Relaxed structures from a DFT study of gaseous GeClI; name: chloroiodogermylene

They can include metastable forms and fragments. An ion may have rearranged or come apart. Learned potentials proposed many of the starting structures.

The neutral form of GeClI (1 Cl, 1 Ge and 1 I atoms, singlet), relaxed in ωB97X-D3(BJ):
3
pbc="F F F"
Ge -0.468 0.183 -0.876
Cl 1.292 -1.069 -0.638
I -0.824 0.886 1.514

The cation of GeClI (1 Cl, 1 Ge and 1 I atoms, charge +1, doublet), relaxed in ωB97X-D3(BJ):
3
pbc="F F F"
Ge 0.583 -0.36 -0.323
Cl 1.109 1.514 0.385
I -1.692 -1.154 -0.061

The anion of GeClI (1 Cl, 1 Ge and 1 I atoms, charge -1, doublet), relaxed in ωB97X-D3(BJ):
3
pbc="F F F"
Ge -0.454 0.165 -0.974
Cl 1.39 -1.144 -0.545
I -0.936 0.978 1.52
